Relaxed structures from a DFT study of interstitial H near the interface of amorphous HfO2 on amorphous SiO2

They can include metastable forms and reference structures, such as a clean host or a free molecule. Learned potentials proposed many of the starting structures, and made any amorphous part.

A periodic cell (HHf40O150Si35, charge +1), relaxed in r2SCAN:
226
Lattice="11 0 0 0 11 0 0 0 24.3671" pbc="T T T"
Si 7.91 2.325 0.128
O 6.985 3.663 0.05
Hf 8.017 7.345 0.137
Hf 3.291 10.764 0.19
O 1.161 3.25 0.548
O 0.74 8.734 0.553
O 6.96 1.229 0.896
Hf 4.309 7.611 0.882
O 9.247 2.749 1.012
Hf 10.408 4.479 1.027
O 1.633 0.239 1.24
O 6.224 7.993 1.231
O 9.019 8.701 1.392
Hf 10.788 10.415 1.363
O 8.729 5.788 1.466
Hf 7.223 10.059 1.474
H 1.655 5.574 1.651
O 3.974 0.895 1.849
O 3.397 9.253 1.915
O 8.961 0.132 1.974
Hf 2.19 2.067 2.049
O 0.803 5.769 2.078
O 3.403 6.686 2.448
O 4.175 3.406 2.509
Hf 5.641 1.973 2.674
O 0.136 1.374 2.819
O 5.83 10.795 2.921
O 7.39 3.009 2.964
O 0.207 9.175 3.006
Hf 9.222 1.853 3.105
O 9.862 4.133 3.151
Hf 7.92 4.968 3.272
Hf 1.682 7.735 3.272
O 7.52 9.114 3.299
O 1.528 3.415 3.413
Hf 9.34 8.303 3.394
Hf 3.755 10.478 3.49
O 6.007 5.517 3.649
Hf 4.047 5.096 3.687
O 2.512 0.976 3.893
O 10.927 7.036 4.244
Hf 0.438 4.932 4.321
O 8.382 6.68 4.342
O 8.183 0.58 4.365
O 2.739 8.795 4.519
O 5.321 1.688 4.599
O 2.198 5.979 4.562
Hf 6.682 10.084 4.854
Hf 1.143 1.942 5.019
O 10.027 2.317 5.132
O 4.698 10.167 5.215
O 3.906 3.892 5.314
O 9.315 9.088 5.291
O 7.696 4.428 5.428
O 6.176 8.16 5.484
O 4.483 6.303 5.567
O 0.303 0.144 5.707
O 1.305 3.864 5.817
Hf 6.552 6.213 5.761
O 10.221 5.278 5.976
Hf 9.218 0.315 6.079
Hf 9.844 7.269 6.161
Hf 4.148 8.376 6.165
Hf 4.47 2.202 6.345
O 2.449 1.639 6.609
Hf 9.136 3.594 6.59
Hf 2.78 5.153 6.593
O 7.31 10.636 6.694
O 8.399 1.821 7.136
O 8.107 6.801 7.063
O 0.48 8.001 7.075
Hf 0.822 10.043 7.266
O 2.781 9.71 7.361
O 4.899 0.558 7.53
O 3.18 7.013 7.46
O 5.945 2.886 7.574
O 9.795 10.299 7.765
O 3.448 3.682 7.922
O 5.1 8.752 7.904
O 0.004 3.052 7.967
O 1.273 5.492 8.015
O 5.882 5.778 8.007
Hf 6.78 0.974 8.226
Hf 1.833 2.24 8.506
O 8.814 4.255 8.469
O 0.878 0.473 8.69
Hf 1.683 7.397 8.788
Hf 7.822 6.049 8.957
Hf 4.037 10.335 8.958
Hf 5.131 4.001 9.234
Hf 10.837 4.624 9.23
O 9.824 6.489 9.247
Hf 4.914 7.362 9.341
O 3.335 1.27 9.488
O 0.439 8.935 9.531
O 8.445 1.137 9.64
O 6.111 10.454 9.592
O 3.196 8.47 9.663
Hf 10.081 10.823 9.735
O 6.949 7.607 9.796
O 3.837 5.761 9.902
O 5.978 2.206 10.034
O 6.881 4.641 10.176
O 1.393 3.521 10.251
O 1.1 6.264 10.486
Hf 7.973 2.917 10.587
O 9.075 9.276 10.649
O 9.844 3.703 10.88
Hf 10.421 7.683 10.879
O 4 3.627 10.997
Hf 7.065 9.355 11.002
O 10.838 0.899 11.151
O 3.896 10.57 11.242
O 5.132 8.32 11.276
Hf 4.187 1.657 11.389
Hf 2.608 5.057 11.448
Hf 0.274 2.62 11.895
O 8.97 6.644 11.857
Si 4.181 9.289 12.19
O 7.357 10.894 12.165
O 2.367 1.884 12.324
O 7.842 2.442 12.446
O 0.358 7.896 12.561
O 5.425 1.552 12.894
O 1.056 4.353 12.956
O 3.504 5.91 12.982
O 7.263 8.204 12.97
O 2.921 8.682 12.991
Si 6.992 1.186 13.054
Si 8.394 7.039 13.295
O 5.218 9.73 13.39
Si 1.85 1.427 13.832
O 0.327 1.927 13.775
O 1.968 10.854 13.967
O 7.706 5.831 14.11
Si 0.059 7.608 14.114
Si 6.168 8.665 14.146
O 9.666 4.163 14.237
O 9.452 7.772 14.285
Si 0.262 4.569 14.414
Si 4.33 6.036 14.362
O 5.369 7.302 14.413
Si 2.296 9.346 14.35
O 7.411 0.918 14.59
O 5.068 4.602 14.583
O 0.454 6.149 14.641
O 2.808 2.164 14.88
O 0.958 8.663 14.927
Si 8.408 4.752 15.108
O 7.045 9.381 15.3
O 3.391 9.301 15.532
O 7.229 3.801 15.722
O 3.465 6.282 15.729
O 0.714 3.889 15.807
Si 7.662 10.85 15.755
Si 5.61 3.899 15.949
O 9.219 10.908 16.226
O 4.959 2.44 16.257
Si 3.405 1.999 16.372
O 9.124 5.47 16.366
O 0.315 1.438 16.842
O 3.094 0.513 16.893
Si 3.357 9.939 17.014
O 6.861 0.267 17.089
Si 0.905 2.952 17.108
O 5.065 4.811 17.197
Si 4.189 6.19 17.188
Si 10.008 0.663 17.434
O 2.51 2.929 17.356
O 5.302 7.336 17.451
O 4.778 9.817 17.68
Si 8.939 5.733 17.939
O 2.355 9.085 17.95
O 9.145 1.82 18.209
O 7.62 6.558 18.202
Si 6.159 10.358 18.202
O 3.069 6.478 18.327
O 0.169 3.471 18.465
O 10.206 6.569 18.472
Si 6.43 7.509 18.596
O 7 9.026 18.58
O 10.355 10.584 18.598
O 8.723 4.353 18.739
Si 9.686 3.109 19.039
Si 2.583 7.882 19.02
O 5.911 0.237 19.515
O 1.204 7.625 19.762
Si 10.66 7.242 19.859
O 5.891 7.087 20.073
Si 9.848 10.203 20.092
O 3.643 8.378 20.162
O 9.836 8.594 20.22
O 8.372 10.77 20.419
Si 6.966 0.509 20.686
O 9.632 2.867 20.658
O 7.143 2.101 20.774
O 10.453 6.163 21.062
Si 4.699 7.546 21.067
O 10.851 10.888 21.173
Si 8.306 2.856 21.592
O 3.89 6.288 21.69
O 7.764 4.324 21.994
O 6.302 10.973 22.055
O 5.371 8.482 22.237
Si 0.382 0.331 22.618
O 0.955 1.866 22.572
Si 10.626 6.542 22.625
O 5.146 4.232 22.664
O 1.008 7.451 22.658
O 2.541 4.12 22.767
Si 3.822 5.153 22.857
O 1.679 10.271 22.936
O 8.483 2.026 22.999
Si 6.109 9.706 23.003
Si 6.639 4.623 23.134
O 9.396 7.413 23.141
Si 1.935 2.796 23.483
Si 1.539 8.671 23.545
O 10.685 5.246 23.623
O 6.731 6.147 23.582
O 7.482 9.312 23.774
O 10.411 0.064 23.855
O 3.139 8.629 23.858
O 3.072 1.789 24.069
O 3.846 5.928 24.274
O 5.242 10.201 24.31

A periodic cell (HHf40O150Si35, charge -1), relaxed in r2SCAN:
226
Lattice="11 0 0 0 11 0 0 0 24.3671" pbc="T T T"
O 7.011 3.716 0.066
Hf 3.164 10.794 0.06
Si 7.943 2.381 0.178
Hf 8.04 7.351 0.15
O 1.163 3.374 0.619
O 6.968 1.259 0.903
H 1.824 7.183 0.917
Hf 4.347 7.69 0.911
O 9.252 2.791 1.087
Hf 10.777 10.428 1.148
Hf 10.52 4.558 1.17
O 1.631 0.226 1.31
O 6.266 8.032 1.259
O 9.021 8.738 1.355
O 8.679 5.857 1.534
Hf 7.257 10.067 1.482
O 3.982 0.872 1.84
O 9.012 0.163 1.916
O 3.28 9.182 1.93
Hf 2.247 2.106 2.023
O 0.608 5.828 2.286
O 4.213 3.376 2.509
O 3.591 6.677 2.509
Hf 5.648 1.929 2.658
O 0.283 9.019 2.713
O 0.182 1.506 2.917
O 5.819 10.745 2.899
O 7.365 3.015 2.972
Hf 9.242 1.879 3.086
Hf 1.748 7.625 3.142
O 9.818 4.098 3.244
Hf 7.911 4.969 3.256
Hf 9.418 8.282 3.349
O 7.605 9.146 3.304
O 1.611 3.496 3.416
Hf 3.695 10.453 3.445
Hf 4.041 5.054 3.678
O 6.011 5.5 3.694
O 2.564 1.019 3.909
O 8.178 0.587 4.332
Hf 0.423 5.014 4.294
O 8.411 6.685 4.339
O 10.987 7.136 4.381
O 2.71 8.758 4.507
O 5.387 1.652 4.612
O 2.243 5.96 4.572
Hf 6.664 10.097 4.816
Hf 1.133 2 4.943
O 10.003 2.3 5.174
O 9.381 9.12 5.244
O 4.668 10.159 5.175
O 3.918 3.871 5.348
O 6.162 8.172 5.431
O 7.682 4.434 5.468
O 0.306 0.162 5.627
O 4.497 6.285 5.6
Hf 6.555 6.227 5.723
O 1.284 3.876 5.821
Hf 9.219 0.338 6.034
O 10.21 5.305 6.004
Hf 4.12 8.36 6.105
Hf 9.852 7.309 6.157
Hf 4.469 2.161 6.302
O 2.443 1.627 6.59
Hf 9.138 3.607 6.566
Hf 2.767 5.144 6.577
O 7.318 10.631 6.664
O 8.387 1.825 7.135
O 8.089 6.816 7.064
O 0.466 8.034 7.131
Hf 0.847 10.074 7.159
O 2.789 9.699 7.343
O 3.154 7.016 7.448
O 4.906 0.528 7.517
O 5.923 2.858 7.572
O 9.829 10.303 7.724
O 3.425 3.68 7.945
O 5.094 8.725 7.878
O 0.018 3.037 8.003
O 1.262 5.503 8.037
O 5.86 5.758 8.038
Hf 6.791 0.954 8.198
Hf 1.847 2.229 8.463
O 8.825 4.236 8.478
O 0.91 0.436 8.643
Hf 1.675 7.414 8.782
Hf 7.815 6.023 8.93
Hf 4.034 10.318 8.926
Hf 5.132 3.984 9.207
Hf 10.842 4.618 9.236
O 9.797 6.468 9.307
Hf 4.918 7.353 9.318
O 3.338 1.252 9.481
O 8.451 1.092 9.626
O 0.431 8.93 9.605
O 6.115 10.422 9.578
O 3.202 8.468 9.663
Hf 10.126 10.766 9.695
O 6.95 7.571 9.815
O 3.827 5.763 9.904
O 5.983 2.178 10.028
O 6.892 4.605 10.166
O 1.409 3.527 10.266
Hf 7.995 2.887 10.546
O 1.099 6.272 10.509
O 9.071 9.25 10.642
O 9.855 3.679 10.89
Hf 10.429 7.664 10.914
O 4.014 3.616 10.986
Hf 7.069 9.34 10.98
O 10.864 0.889 11.098
O 3.901 10.562 11.249
O 5.143 8.309 11.291
Hf 4.214 1.647 11.357
Hf 2.614 5.046 11.413
Hf 0.296 2.595 11.87
O 9.02 6.636 11.973
Si 4.196 9.287 12.193
O 7.35 10.87 12.166
O 2.394 1.871 12.322
O 7.859 2.418 12.416
O 0.373 7.965 12.592
O 5.434 1.552 12.889
Si 7 1.178 13.034
O 1.038 4.339 12.956
O 3.508 5.893 12.966
O 7.286 8.218 13.005
O 2.956 8.675 13.03
Si 8.43 7.086 13.38
O 5.223 9.743 13.402
Si 1.874 1.425 13.825
O 0.341 1.888 13.756
O 2.025 10.856 14.011
Si 0.086 7.647 14.136
O 7.742 5.911 14.247
Si 6.169 8.678 14.153
O 9.65 4.168 14.262
Si 4.329 6.042 14.338
Si 0.251 4.578 14.398
O 5.361 7.313 14.401
O 9.487 7.854 14.351
Si 2.354 9.347 14.392
O 7.423 0.925 14.577
O 5.091 4.623 14.587
O 0.436 6.161 14.621
O 2.808 2.191 14.88
O 1.023 8.654 14.974
Si 8.438 4.774 15.179
O 7.029 9.397 15.322
O 3.446 9.314 15.585
O 3.443 6.288 15.693
O 7.235 3.841 15.782
O 0.721 3.899 15.788
Si 7.631 10.876 15.767
Si 5.611 3.939 15.969
O 4.943 2.487 16.282
O 9.171 10.943 16.293
Si 3.391 2.028 16.376
O 9.223 5.418 16.439
O 3.082 0.536 16.887
O 0.277 1.473 16.866
O 6.775 0.312 17.061
Si 0.881 2.985 17.106
Si 3.349 9.966 17.064
O 5.051 4.867 17.197
Si 4.158 6.235 17.156
O 2.486 2.947 17.362
O 5.242 7.415 17.398
Si 9.974 0.71 17.487
O 4.724 9.889 17.832
Si 8.928 5.787 17.979
O 7.544 6.553 18.032
O 2.314 9.101 17.957
O 9.12 1.891 18.239
Si 6.162 10.399 18.227
O 3.036 6.501 18.291
O 0.145 3.538 18.449
O 10.103 6.723 18.547
Si 6.413 7.548 18.512
O 7.024 9.051 18.494
O 10.336 10.645 18.651
O 8.723 4.438 18.835
Si 2.568 7.893 19.025
Si 9.681 3.173 19.078
O 6.017 0.255 19.56
O 1.221 7.582 19.801
Si 10.658 7.298 19.95
O 5.914 7.132 19.997
O 3.661 8.394 20.117
Si 9.947 10.308 20.201
O 9.958 8.698 20.364
O 8.444 10.802 20.546
O 9.672 2.905 20.684
Si 7.031 0.543 20.762
O 7.202 2.136 20.802
Si 4.737 7.591 21.023
O 10.424 6.156 21.078
O 10.985 0.077 21.163
Si 8.356 2.893 21.641
O 3.964 6.324 21.65
O 7.807 4.365 21.995
O 6.308 0.041 22.111
O 5.419 8.538 22.156
O 0.972 2.232 22.5
Si 0.611 0.618 22.567
O 5.199 4.266 22.641
Si 10.588 6.338 22.683
O 2.596 4.284 22.839
O 2.044 10.895 22.813
Si 3.913 5.237 22.861
O 1.113 6.922 22.889
O 8.493 2.068 23.042
Si 6.088 9.738 23.015
Si 6.684 4.66 23.137
O 9.458 7.346 23.188
Si 1.941 2.987 23.546
O 6.767 6.195 23.537
O 10.454 5.026 23.627
O 10.589 0.417 23.796
O 3.07 8.624 23.812
O 7.469 9.339 23.772
Si 1.597 7.962 24.014
O 3.024 1.981 24.245
O 4.025 6.028 24.253
O 0.472 9.004 24.33
O 5.152 10.14 24.292

A periodic cell (HHf40O150Si35, charge -1), relaxed in r2SCAN:
226
Lattice="11 0 0 0 11 0 0 0 24.3671" pbc="T T T"
O 7.228 3.782 0.106
Si 8.118 2.409 0.243
Hf 8.015 7.452 0.15
Hf 3.289 10.744 0.253
O 1.684 3.106 0.406
H 2.015 5.885 0.479
O 0.867 8.715 0.506
O 7.063 1.302 0.924
Hf 4.31 7.549 0.927
Hf 0.67 4.853 1.018
O 6.181 8.061 1.144
O 1.549 0.418 1.232
O 9.389 2.724 1.181
Hf 10.788 10.319 1.21
O 9.115 8.883 1.255
Hf 7.333 10.195 1.452
O 3.934 0.93 1.877
O 8.485 6.404 1.886
O 9.137 0.231 1.998
O 3.352 9.285 1.974
Hf 2.229 2.175 2.229
O 0.381 6.298 2.367
O 3.415 6.74 2.535
O 4.197 3.345 2.552
Hf 5.686 1.954 2.721
O 1.699 4.125 2.818
O 0.139 9.174 2.948
O 5.857 10.783 2.91
O 7.373 3.027 3.004
Hf 9.255 1.993 3.122
O 0.334 1.858 3.16
Hf 9.309 8.064 3.19
O 7.589 9.069 3.163
Hf 7.86 5.034 3.265
Hf 1.633 7.793 3.255
O 9.706 4.165 3.453
Hf 3.754 10.519 3.548
Hf 3.883 5.062 3.65
O 5.898 5.444 3.696
O 2.555 1.089 4.046
O 8.133 0.588 4.33
Hf 0.273 5.148 4.288
O 8.298 6.641 4.491
O 10.864 7.238 4.513
O 5.266 1.683 4.622
O 2.703 8.889 4.568
O 2.119 6.083 4.652
Hf 6.769 9.954 4.797
Hf 0.987 1.844 5.154
O 4.766 10.132 5.206
O 9.912 2.204 5.282
O 3.788 3.877 5.325
O 9.027 9.098 5.281
O 6.104 8.087 5.433
O 1.208 3.826 5.544
O 7.562 4.379 5.531
O 4.393 6.269 5.607
O 0.211 0.037 5.742
Hf 6.455 6.137 5.761
Hf 9.105 0.304 6.078
O 10.141 5.33 6.084
Hf 4.099 8.359 6.122
Hf 9.671 7.37 6.196
Hf 4.37 2.185 6.329
Hf 2.674 5.173 6.543
Hf 9.068 3.608 6.571
O 2.367 1.615 6.697
O 7.21 10.633 6.681
O 7.953 6.774 7.125
O 8.292 1.823 7.178
O 0.359 8.01 7.17
Hf 0.735 10.018 7.344
O 2.698 9.693 7.398
O 4.807 0.536 7.531
O 3.119 7.001 7.476
O 5.824 2.866 7.585
O 9.696 10.281 7.805
O 0.001 3.063 7.945
O 3.337 3.689 7.941
O 5.035 8.723 7.898
O 1.206 5.486 8.018
O 5.762 5.732 8.076
Hf 6.697 0.951 8.197
O 8.756 4.2 8.516
Hf 1.784 2.227 8.56
O 0.775 0.478 8.75
Hf 1.623 7.384 8.782
Hf 3.973 10.306 8.949
Hf 7.744 6.002 8.971
Hf 5.035 3.984 9.219
Hf 10.773 4.616 9.224
O 9.729 6.461 9.312
Hf 4.846 7.337 9.332
O 3.279 1.234 9.519
O 0.384 8.936 9.587
O 6.048 10.417 9.588
O 8.363 1.101 9.654
O 3.139 8.452 9.687
O 6.879 7.562 9.83
Hf 9.99 10.806 9.764
O 3.748 5.757 9.932
O 5.9 2.18 10.046
O 6.797 4.604 10.198
O 1.325 3.516 10.283
Hf 7.925 2.908 10.542
O 1.031 6.255 10.502
O 9.005 9.232 10.666
O 9.795 3.684 10.894
Hf 10.382 7.667 10.906
O 3.924 3.608 11.013
Hf 6.995 9.327 10.987
O 10.73 0.878 11.21
O 5.08 8.294 11.31
O 3.851 10.555 11.276
Hf 4.165 1.641 11.382
Hf 2.548 5.047 11.448
Hf 0.215 2.598 11.906
O 8.986 6.619 11.963
Si 4.144 9.278 12.215
O 7.296 10.872 12.152
O 2.321 1.846 12.327
O 7.804 2.431 12.414
O 0.329 7.96 12.59
O 5.388 1.548 12.911
Si 6.957 1.18 13.023
O 1.01 4.342 12.958
O 3.45 5.895 13
O 7.247 8.2 12.997
O 2.907 8.673 13.057
Si 8.392 7.068 13.369
O 5.187 9.731 13.412
Si 1.822 1.415 13.839
O 0.3 1.917 13.801
O 1.946 10.846 14.042
Si 0.044 7.641 14.135
O 9.632 4.152 14.244
O 7.708 5.884 14.228
Si 6.141 8.665 14.151
O 9.443 7.836 14.347
Si 0.227 4.575 14.401
Si 4.297 6.036 14.359
O 5.335 7.302 14.408
Si 2.305 9.343 14.418
O 7.409 0.917 14.554
O 5.054 4.611 14.586
O 0.398 6.157 14.623
O 2.793 2.158 14.878
O 0.977 8.636 14.991
Si 8.404 4.741 15.15
O 7.017 9.385 15.307
O 3.412 9.311 15.599
O 7.213 3.788 15.73
O 3.455 6.287 15.742
Si 7.635 10.862 15.729
O 0.711 3.905 15.787
Si 5.598 3.913 15.95
O 9.187 10.929 16.22
O 4.937 2.463 16.267
Si 3.389 2.008 16.369
O 9.159 5.369 16.43
O 0.298 1.454 16.823
O 3.098 0.527 16.918
O 6.805 0.309 17.033
Si 0.89 2.969 17.084
Si 3.373 9.957 17.08
O 5.087 4.844 17.198
Si 4.213 6.224 17.184
O 2.492 2.942 17.346
Si 9.995 0.674 17.421
O 5.321 7.386 17.41
O 4.766 9.872 17.821
Si 8.938 5.702 17.988
O 2.37 9.095 18.004
O 9.151 1.829 18.22
O 7.616 6.553 18.151
Si 6.197 10.412 18.211
O 3.119 6.496 18.345
O 0.159 3.501 18.432
O 10.195 6.559 18.499
Si 6.466 7.559 18.547
O 7.061 9.069 18.5
O 10.355 10.57 18.551
O 8.723 4.348 18.837
Si 9.712 3.103 19.07
Si 2.607 7.878 19.062
O 6.061 0.321 19.512
O 1.215 7.581 19.746
Si 10.669 7.226 19.885
O 5.941 7.178 20.03
Si 9.926 10.203 20.076
O 3.643 8.358 20.223
O 9.868 8.597 20.209
O 8.475 10.785 20.471
Si 7.08 0.556 20.726
O 9.788 2.81 20.671
O 7.311 2.136 20.841
O 10.449 6.164 21.084
Si 4.775 7.574 21.088
O 0.025 10.867 21.061
Si 8.503 2.844 21.674
O 4.07 6.258 21.702
O 6.35 0.029 22.05
O 8.049 4.348 22.018
O 5.44 8.553 22.209
Si 0.532 0.289 22.532
O 1.145 1.806 22.487
O 5.452 4.202 22.579
O 1.072 7.48 22.551
O 2.886 3.996 22.664
Si 10.716 6.522 22.651
Si 4.113 5.082 22.837
O 1.789 10.211 22.895
Si 6.113 9.787 23.023
O 8.64 2.049 23.089
Si 6.901 4.656 23.128
Si 2.312 2.611 23.314
O 9.516 7.371 23.257
O 6.924 6.201 23.468
Si 1.653 8.624 23.491
O 3.415 1.488 23.641
O 10.933 5.232 23.598
O 10.482 10.99 23.694
O 7.507 9.409 23.772
O 3.236 8.552 23.855
O 4.243 5.843 24.261
O 5.25 10.295 24.305

A periodic cell (HHf40O150Si35, charge -1), relaxed in r2SCAN:
226
Lattice="11 0 0 0 11 0 0 0 24.3671" pbc="T T T"
O 7.033 3.76 0.038
Si 7.957 2.422 0.179
Hf 8.059 7.395 0.17
Hf 3.379 10.791 0.215
O 1.243 3.235 0.552
O 0.996 8.689 0.82
O 6.959 1.327 0.892
Hf 4.363 7.587 0.919
O 9.284 2.838 1.063
O 1.68 0.292 1.249
Hf 10.61 4.569 1.156
O 6.277 8.028 1.212
O 8.705 5.814 1.44
O 9.015 8.851 1.357
Hf 7.247 10.132 1.452
Hf 10.804 10.542 1.494
O 3.6 9.338 1.802
O 3.98 0.941 1.868
O 8.94 0.252 1.962
Hf 2.228 2.107 2.098
H 10.561 7.388 2.227
O 0.822 5.651 2.303
O 3.406 6.733 2.445
O 4.116 3.407 2.546
Hf 5.626 1.98 2.706
O 0.103 1.365 2.796
O 7.356 3.053 2.949
O 5.831 10.843 2.919
Hf 1.362 7.66 2.955
Hf 9.202 1.933 3.121
O 9.806 4.147 3.224
Hf 7.907 5.013 3.169
O 0.139 9.403 3.159
O 7.537 9.174 3.275
Hf 9.373 8.333 3.371
O 1.463 3.369 3.48
Hf 3.663 10.419 3.488
O 5.979 5.553 3.59
Hf 3.989 5.152 3.666
O 2.499 0.989 3.919
O 8.35 6.686 4.312
O 2.705 8.753 4.331
O 8.166 0.622 4.368
Hf 0.429 4.968 4.356
O 10.972 7.119 4.439
O 2.217 5.915 4.626
O 5.385 1.714 4.65
Hf 6.647 10.127 4.806
Hf 1.132 1.959 5.049
O 10.009 2.325 5.152
O 4.646 10.187 5.194
O 3.911 3.896 5.324
O 7.619 4.425 5.423
O 6.118 8.2 5.387
O 9.275 9.095 5.362
O 4.497 6.3 5.556
Hf 6.559 6.264 5.633
O 0.281 0.157 5.717
O 1.282 3.851 5.878
O 10.171 5.274 6.023
Hf 4.062 8.368 6.044
Hf 9.198 0.303 6.064
Hf 9.834 7.304 6.182
Hf 4.476 2.226 6.342
Hf 9.05 3.613 6.537
O 2.455 1.628 6.624
Hf 2.769 5.149 6.57
O 7.284 10.636 6.679
O 8.042 6.782 7.04
O 8.389 1.81 7.14
O 0.446 8.014 7.16
O 2.763 9.714 7.303
Hf 0.807 10.05 7.25
O 3.138 7.024 7.424
O 4.896 0.561 7.519
O 5.95 2.883 7.604
O 5.06 8.73 7.833
O 9.787 10.317 7.789
O 3.443 3.671 7.947
O 0.008 3.004 8.031
O 1.266 5.483 8.045
O 5.81 5.756 8.084
Hf 6.785 0.954 8.204
Hf 1.843 2.234 8.497
O 8.797 4.228 8.461
O 0.91 0.435 8.71
Hf 1.676 7.388 8.793
Hf 7.787 6.017 8.918
Hf 4.021 10.328 8.896
Hf 5.119 4.003 9.231
Hf 10.821 4.607 9.215
O 9.777 6.471 9.27
Hf 4.904 7.367 9.281
O 3.341 1.26 9.496
O 8.434 1.102 9.646
O 3.187 8.489 9.638
O 0.424 8.924 9.594
O 6.096 10.416 9.561
Hf 10.098 10.786 9.744
O 6.937 7.588 9.783
O 3.78 5.795 9.912
O 5.967 2.187 10.059
O 6.888 4.615 10.186
O 1.399 3.532 10.276
O 1.07 6.264 10.509
Hf 7.981 2.896 10.56
O 9.059 9.248 10.657
O 9.843 3.692 10.888
Hf 10.41 7.653 10.891
O 4.003 3.635 11.007
Hf 7.047 9.336 10.966
O 10.825 0.897 11.161
O 5.127 8.308 11.277
O 3.907 10.572 11.252
Hf 4.218 1.654 11.367
Hf 2.6 5.061 11.426
Hf 0.283 2.617 11.88
O 8.997 6.615 11.936
O 7.327 10.87 12.15
Si 4.188 9.289 12.184
O 2.384 1.879 12.322
O 7.854 2.42 12.428
O 0.355 7.93 12.577
O 5.431 1.549 12.914
Si 6.998 1.171 13.034
O 1.032 4.355 12.967
O 3.486 5.898 12.996
O 7.269 8.198 12.98
O 2.932 8.687 13.006
Si 8.409 7.06 13.345
O 5.213 9.726 13.403
Si 1.866 1.436 13.824
O 0.34 1.921 13.774
O 1.997 10.865 14.008
Si 0.066 7.632 14.123
Si 6.168 8.661 14.14
O 7.719 5.879 14.204
O 9.651 4.167 14.273
O 9.463 7.821 14.326
Si 0.25 4.579 14.412
Si 4.322 6.037 14.36
O 5.362 7.301 14.411
Si 2.324 9.351 14.367
O 7.464 0.896 14.563
O 5.075 4.612 14.6
O 0.431 6.161 14.647
O 2.812 2.185 14.88
O 0.99 8.661 14.949
Si 8.418 4.767 15.161
O 7.05 9.368 15.302
O 3.418 9.304 15.559
O 3.469 6.29 15.737
Si 7.668 10.839 15.743
O 7.232 3.815 15.762
O 0.718 3.902 15.805
Si 5.612 3.917 15.968
O 4.953 2.463 16.281
O 9.208 10.889 16.285
Si 3.4 2.015 16.371
O 9.156 5.448 16.428
O 0.301 1.451 16.843
O 3.097 0.526 16.889
O 6.816 0.28 17.035
Si 3.361 9.954 17.035
Si 0.895 2.964 17.102
O 5.073 4.836 17.215
Si 4.206 6.221 17.187
O 2.498 2.934 17.362
O 5.329 7.365 17.427
Si 10.017 0.663 17.469
O 4.755 9.85 17.765
Si 8.95 5.73 17.996
O 2.345 9.103 17.959
O 9.151 1.819 18.244
O 7.643 6.588 18.211
Si 6.168 10.395 18.2
O 3.095 6.513 18.331
O 0.159 3.49 18.455
O 10.221 6.542 18.553
Si 6.444 7.54 18.59
O 7.012 9.06 18.565
O 10.421 10.609 18.637
O 8.709 4.349 18.79
Si 2.6 7.909 19.037
Si 9.695 3.114 19.07
O 5.999 0.325 19.484
O 1.23 7.633 19.784
Si 10.691 7.241 19.925
O 5.89 7.111 20.051
Si 9.916 10.213 20.136
O 3.661 8.412 20.163
O 9.864 8.602 20.235
O 8.443 10.804 20.418
Si 7.043 0.561 20.674
O 9.706 2.881 20.686
O 7.234 2.148 20.783
O 10.533 6.186 21.145
Si 4.718 7.579 21.076
O 10.924 10.855 21.23
Si 8.382 2.897 21.637
O 3.909 6.317 21.686
O 6.354 0.011 22.009
O 7.853 4.378 21.986
O 5.415 8.545 22.188
O 0.997 1.835 22.617
O 5.234 4.282 22.589
Si 0.429 0.298 22.7
Si 10.681 6.579 22.715
O 2.611 4.108 22.75
Si 3.886 5.156 22.846
O 1.031 7.522 22.77
O 8.537 2.084 23.045
Si 6.164 9.753 22.974
Si 6.709 4.701 23.109
O 1.713 10.243 23.058
O 9.441 7.458 23.167
Si 2.012 2.782 23.492
O 6.788 6.236 23.512
O 10.788 5.309 23.715
Si 1.639 8.66 23.704
O 7.526 9.347 23.733
O 3.251 8.598 23.843
O 10.435 0.004 23.903
O 3.178 1.784 23.999
O 3.954 5.906 24.262
O 5.324 10.309 24.257
